Relaxed structures from a DFT study of O on B's site in free-standing monolayer h-BN

They can include metastable forms and reference structures, such as a clean host or a free molecule. Learned potentials proposed many of the starting structures, and made any amorphous part.

A slab (B80N81O, net moment 1 μB), relaxed in rev-vdW-DF2:
162
Lattice="22.5838 0 0 -11.2919 19.5581 0 0 0 16" pbc="T T F"
N 0 1.636 7.336
B -1.242 2.213 7.677
B 1.242 2.213 7.678
N -1.26 3.668 7.72
N 1.26 3.668 7.721
B 0 4.383 7.723
B -2.51 4.371 7.822
B 2.51 4.371 7.824
N 0 5.826 7.792
B -1.256 6.542 7.839
B 1.256 6.542 7.839
N 2.461 1.455 7.936
N 20.123 1.455 7.934
B 3.729 2.174 7.949
B 18.854 2.174 7.947
N 3.751 3.625 7.894
N 18.833 3.625 7.891
B 5.008 4.345 7.938
B 17.576 4.345 7.934
N -2.511 5.817 7.853
N 2.511 5.817 7.855
N 5.014 5.796 7.938
N 17.57 5.796 7.935
B -3.765 6.531 7.908
B 3.765 6.531 7.91
N -3.765 7.979 7.934
N -1.256 7.988 7.883
N 1.255 7.988 7.884
N 3.765 7.979 7.935
B -2.511 8.707 7.923
B 0 8.71 7.897
B 2.511 8.707 7.923
N 0 10.158 7.933
B 4.976 0 8.015
B 7.505 -0.001 8.012
B 10.03 -0.001 8.01
B 12.553 -0.001 8.008
B 15.078 -0.001 8.009
B 17.608 0 8.012
N 4.986 1.448 8.001
N 7.509 1.447 8.008
N 10.031 1.447 8.011
N 12.552 1.447 8.009
N 15.074 1.447 8.004
N 17.598 1.448 7.998
B 6.25 2.169 7.997
B 8.771 2.168 8.009
B 11.292 2.167 8.011
B 13.812 2.168 8.006
B 16.333 2.169 7.994
N 6.261 3.618 7.98
N 8.775 3.615 8.009
N 11.292 3.615 8.015
N 13.808 3.615 8.006
N 16.323 3.618 7.977
B 7.519 4.339 7.995
B 10.034 4.337 8.016
B 12.55 4.337 8.014
B 15.065 4.339 7.993
N 7.523 5.788 7.997
N 10.035 5.785 8.024
N 12.549 5.785 8.023
N 15.061 5.788 7.994
B 6.269 6.516 7.976
B 8.779 6.509 8.019
B 11.292 6.508 8.033
B 13.804 6.509 8.017
B 16.314 6.516 7.974
N 6.271 7.965 7.992
N 8.78 7.958 8.036
N 13.803 7.958 8.035
N 16.313 7.965 7.991
B -5.019 8.696 7.975
B 5.019 8.696 7.976
B 7.526 8.685 8.027
B 15.057 8.685 8.026
N -5.019 10.145 7.998
N 5.019 10.145 7.998
N 15.057 10.133 8.05
N -2.511 10.154 7.953
N 2.511 10.154 7.953
B -3.766 10.874 7.985
B -1.256 10.879 7.953
B 1.256 10.879 7.953
B 3.766 10.874 7.985
B 6.274 10.863 8.035
B 16.31 10.863 8.036
N -3.767 12.322 8.005
N -1.256 12.327 7.976
N 1.256 12.327 7.975
N 3.767 12.322 8.003
B -5.023 13.042 8.035
B -2.512 13.048 7.995
B 2.512 13.048 7.994
B 5.023 13.042 8.033
B 0 13.05 7.981
N -5.026 14.492 8.042
N -2.514 14.497 8.006
N 0 14.498 7.994
N 2.514 14.497 8.004
N 5.026 14.492 8.039
B -3.772 15.218 8.023
B -1.258 15.22 8.001
B 1.257 15.22 8
B 3.772 15.218 8.02
N -3.777 16.667 8.021
N -1.259 16.668 8.006
N 1.259 16.668 8.005
N 3.777 16.667 8.018
B -5.037 17.388 8.031
B -2.519 17.39 8.012
B 0 17.39 8.006
B 2.519 17.39 8.01
B 5.037 17.388 8.028
N -7.586 18.834 8.041
N -5.051 18.837 8.018
N -2.524 18.837 8.012
N 0 18.837 8.008
N 2.524 18.837 8.009
N 5.05 18.837 8.014
N 7.585 18.834 8.038
B 2.44 0.016 8.056
B 20.144 0.017 8.054
N 11.292 7.956 8.053
B 10.036 8.679 8.06
B 12.547 8.679 8.06
N 7.526 10.133 8.05
N 10.036 10.126 8.091
N 12.548 10.126 8.091
B 11.292 10.847 8.115
B 8.781 10.851 8.087
B 13.802 10.851 8.087
N -6.275 12.312 8.056
N 6.274 12.312 8.055
N 8.781 12.299 8.118
N 13.803 12.298 8.119
B 7.529 13.029 8.095
B 15.054 13.029 8.097
N -7.532 14.478 8.108
N 7.532 14.478 8.106
B -6.283 15.213 8.07
B 6.283 15.213 8.067
N -8.793 16.64 8.146
N 8.793 16.64 8.143
N -6.292 16.663 8.06
N 6.292 16.663 8.056
B -7.552 17.384 8.083
B 7.552 17.384 8.079
N 11.292 12.293 8.16
B 10.036 13.014 8.165
B 12.547 13.014 8.166
N 10.035 14.459 8.213
N 12.548 14.459 8.214
B 8.787 15.19 8.157
B 13.797 15.19 8.159
N -10.063 18.764 8.217
N 10.063 18.764 8.216
B 11.292 15.168 8.27
B 10.053 17.329 8.254
B 12.53 17.329 8.255
N 11.292 16.607 8.355
O 11.291 19.404 8.664

A slab (B80N81O, charge -1), relaxed in rev-vdW-DF2:
162
Lattice="22.5838 0 0 -11.2919 19.5581 0 0 0 16" pbc="T T F"
N 0 1.551 7.084
B -1.165 2.188 7.472
B 1.165 2.188 7.473
N -1.248 3.663 7.68
N 1.248 3.663 7.681
B 0 4.376 7.708
N 2.442 1.453 7.787
N 20.142 1.453 7.785
B 3.699 2.162 7.831
B 18.885 2.162 7.828
N 3.743 3.621 7.803
N 18.841 3.622 7.8
B -2.485 4.356 7.781
B 2.485 4.356 7.782
N -2.505 5.816 7.846
N 0 5.833 7.805
N 2.505 5.816 7.847
B 4.955 -0.001 7.942
B 17.629 -0.001 7.939
N 4.976 1.445 7.905
N 7.504 1.444 7.919
N 10.029 1.445 7.924
N 12.554 1.445 7.922
N 15.08 1.444 7.917
N 17.608 1.445 7.902
B 6.234 2.163 7.904
B 8.764 2.164 7.92
B 11.292 2.164 7.924
B 13.82 2.164 7.918
B 16.349 2.163 7.901
N 6.255 3.614 7.889
N 8.772 3.613 7.921
N 11.292 3.612 7.928
N 13.812 3.613 7.919
N 16.329 3.614 7.886
B 4.991 4.336 7.858
B 7.51 4.334 7.912
B 10.031 4.333 7.933
B 12.553 4.333 7.932
B 15.074 4.334 7.91
B 17.593 4.336 7.856
N 5.009 5.793 7.888
N 7.52 5.785 7.929
N 15.064 5.785 7.927
N 17.575 5.793 7.886
B -3.754 6.525 7.888
B -1.252 6.539 7.852
B 1.252 6.539 7.852
B 3.754 6.525 7.889
B 6.261 6.511 7.925
B 16.323 6.511 7.924
N -3.762 7.979 7.929
N -1.255 7.993 7.907
N 1.255 7.993 7.907
N 3.762 7.979 7.929
B -2.508 8.706 7.934
B 0 8.71 7.923
B 2.508 8.706 7.934
B 0 17.39 7.949
N -5.058 18.836 7.948
N -2.527 18.837 7.939
N 0 18.837 7.936
N 2.527 18.837 7.937
N 5.058 18.836 7.945
B -3.796 19.556 7.933
B -1.265 19.556 7.932
B 1.265 19.556 7.931
B 3.797 19.556 7.931
B 2.4 0.035 8.018
B 20.184 0.035 8.016
N 10.034 5.783 7.952
N 12.55 5.783 7.951
B 8.775 6.506 7.956
B 11.292 6.504 7.968
B 13.809 6.506 7.955
N 6.269 7.964 7.959
N 8.779 7.956 7.989
N 11.292 7.953 8.003
N 13.805 7.956 7.988
N 16.315 7.964 7.958
B -5.015 8.694 7.959
B 5.015 8.694 7.959
B 7.523 8.682 7.992
B 10.035 8.677 8.019
B 12.549 8.677 8.019
B 15.061 8.682 7.992
N -5.018 10.145 7.989
N 5.018 10.145 7.988
N 7.526 10.132 8.026
N 15.058 10.132 8.027
N -2.51 10.157 7.964
N 0 10.162 7.954
N 2.511 10.157 7.963
B -6.273 10.863 8.021
B -3.765 10.875 7.984
B -1.255 10.88 7.966
B 1.256 10.88 7.965
B 3.766 10.875 7.983
B 6.273 10.863 8.019
N -6.275 12.312 8.043
N -3.767 12.325 7.998
N -1.256 12.33 7.978
N 1.256 12.33 7.977
N 3.768 12.325 7.996
N 6.275 12.312 8.04
B -5.024 13.045 8.021
B 5.024 13.045 8.018
B -2.513 13.051 7.987
B 0 13.052 7.976
B 2.513 13.051 7.985
N -5.028 14.494 8.02
N -2.515 14.499 7.984
N 0 14.501 7.973
N 2.515 14.499 7.982
N 5.028 14.494 8.017
B -3.775 15.221 7.993
B -1.259 15.222 7.971
B 1.259 15.222 7.97
B 3.775 15.221 7.99
B 6.288 15.218 8.047
N -6.297 16.666 8.031
N -3.78 16.668 7.976
N -1.26 16.669 7.958
N 1.26 16.669 7.957
N 3.78 16.668 7.973
N 6.297 16.666 8.028
B -5.045 17.391 7.983
B -2.523 17.39 7.956
B 2.523 17.39 7.954
B 5.045 17.391 7.979
N -7.602 18.837 8
N 7.603 18.837 7.997
N 10.036 10.125 8.065
N 12.548 10.125 8.065
B 11.292 10.848 8.098
B 8.781 10.853 8.067
B 13.803 10.853 8.068
N 8.782 12.299 8.109
N 13.802 12.299 8.111
B 7.531 13.033 8.084
B 15.053 13.033 8.087
N -7.533 14.479 8.1
N 7.533 14.479 8.097
B -6.288 15.218 8.051
B -7.564 17.394 8.066
B 7.564 17.394 8.063
N 11.292 12.293 8.161
B 10.037 13.02 8.171
B 12.547 13.02 8.172
N 10.036 14.461 8.237
N 12.547 14.461 8.238
B 8.79 15.199 8.166
B 13.794 15.199 8.168
N -8.797 16.641 8.161
N 8.797 16.641 8.159
B 11.292 15.181 8.317
B 10.051 17.346 8.332
B 12.532 17.346 8.333
N -10.071 18.773 8.339
N 10.07 18.773 8.338
N 11.292 16.61 8.445
O 11.292 19.318 8.916

A slab (B80N81O, charge -2, net moment 1 μB), relaxed in rev-vdW-DF2:
162
Lattice="22.5838 0 0 -11.2919 19.5581 0 0 0 16" pbc="T T F"
O -10.829 19.353 6.855
N -9.862 18.773 7.593
B -10.007 17.378 7.933
N 11.305 16.667 7.956
B 11.296 15.245 8.128
B 10.037 17.445 8.107
B 2.501 0.007 8.17
N 10.041 14.492 8.221
N 12.551 14.489 8.234
N 9.968 18.816 8.187
N 11.294 12.315 8.321
B 10.04 13.057 8.296
B 12.547 13.053 8.322
B -8.782 15.22 8.324
B 8.783 15.228 8.282
N -8.77 16.653 8.266
N 8.777 16.652 8.279
N 2.485 1.437 8.406
N 7.527 10.142 8.431
N 10.038 10.142 8.412
N 12.547 10.141 8.448
B 6.272 10.869 8.443
B 8.783 10.873 8.397
B 11.292 10.874 8.393
N 6.271 12.315 8.432
N 8.784 12.317 8.354
N 13.802 12.316 8.419
B 7.529 13.047 8.382
N 7.524 14.485 8.368
B 6.277 15.218 8.444
B -7.532 17.386 8.391
B 7.544 17.394 8.432
N -7.529 18.825 8.404
B 20.13 -0.002 8.499
N 5.009 1.442 8.475
B 3.719 2.152 8.456
B 6.252 2.163 8.522
N 1.252 3.633 8.533
N 3.754 3.617 8.495
N 6.267 3.618 8.516
B 2.485 4.336 8.49
B 4.997 4.333 8.5
B 7.515 4.339 8.531
N 2.506 5.803 8.488
N 5.013 5.793 8.49
N 7.524 5.792 8.51
N 10.036 5.793 8.543
B 1.25 6.519 8.522
B 3.753 6.515 8.485
B 6.263 6.514 8.49
B 8.777 6.516 8.509
B 11.292 6.517 8.545
N 1.253 7.979 8.521
N 3.762 7.973 8.485
N 6.271 7.968 8.472
N 8.781 7.967 8.475
N 11.292 7.967 8.501
B 2.506 8.694 8.504
B 5.014 8.692 8.474
B 7.524 8.693 8.458
B 10.036 8.695 8.462
B 12.548 8.694 8.502
N 2.508 10.147 8.513
N 5.017 10.143 8.47
N 15.056 10.142 8.529
B 1.254 10.868 8.545
B 3.763 10.868 8.495
B 13.801 10.871 8.465
N -6.273 12.314 8.538
N 3.762 12.316 8.506
B -7.529 13.044 8.47
B 2.51 13.041 8.546
B 5.019 13.043 8.474
N -7.525 14.485 8.452
N 5.016 14.487 8.49
B -6.277 15.214 8.517
B 3.767 15.213 8.547
N -6.27 16.656 8.511
N 6.271 16.657 8.483
N 7.523 18.83 8.543
B -6.294 19.551 8.5
N 7.522 1.445 8.575
N 10.034 1.446 8.626
B 8.773 2.168 8.591
B 11.292 2.169 8.632
N 8.779 3.619 8.565
N 11.291 3.62 8.611
B 0 4.339 8.609
B 10.033 4.342 8.574
B 12.551 4.342 8.619
N -2.507 5.804 8.648
N 0 5.81 8.569
N 12.547 5.793 8.589
N 15.058 5.794 8.643
B -3.755 6.515 8.65
B -1.252 6.519 8.6
B 13.806 6.516 8.597
B 16.32 6.514 8.644
N -3.763 7.973 8.621
N -1.255 7.978 8.583
N 13.802 7.967 8.555
N 16.312 7.969 8.608
B -5.015 8.692 8.606
B -2.508 8.694 8.6
B -0.001 8.695 8.554
B 15.059 8.692 8.565
N -5.019 10.144 8.588
N -2.51 10.147 8.596
N -0.001 10.149 8.562
B -6.273 10.868 8.552
B -3.764 10.867 8.595
B -1.255 10.868 8.586
N -3.764 12.316 8.599
N -1.255 12.318 8.601
N 1.254 12.318 8.563
B -5.02 13.041 8.574
B -2.51 13.04 8.61
B 0 13.041 8.594
N -5.018 14.486 8.579
N -2.509 14.488 8.626
N -0.001 14.489 8.616
N 2.507 14.488 8.569
B -3.767 15.213 8.612
B -1.256 15.212 8.632
B 1.256 15.213 8.607
N -3.764 16.658 8.622
N -1.255 16.66 8.646
N 1.253 16.659 8.63
N 3.762 16.658 8.582
B -5.026 17.384 8.576
B -2.514 17.384 8.638
B 0 17.384 8.645
B 2.513 17.384 8.622
B 5.028 17.384 8.564
N -5.023 18.829 8.578
N -2.512 18.831 8.634
N 2.508 18.831 8.646
N 5.017 18.829 8.621
B -3.776 19.554 8.6
B -1.259 19.555 8.64
B 3.774 19.553 8.65
B 6.294 19.55 8.626
N 12.547 1.446 8.654
N 15.06 1.445 8.672
N 17.576 1.444 8.686
B 1.188 2.137 8.707
B 13.811 2.167 8.662
B 16.334 2.163 8.689
B 18.868 2.152 8.739
N -1.249 3.635 8.717
N 13.804 3.619 8.654
N 16.316 3.619 8.703
B -2.487 4.336 8.703
B 15.068 4.339 8.668
B 17.587 4.334 8.714
N 17.569 5.795 8.677
N -0.002 18.832 8.652
B 1.257 19.555 8.653
N 20.1 1.444 8.759
N 18.828 3.621 8.753
B -1.168 2.139 8.902
N 0.042 1.506 9.145
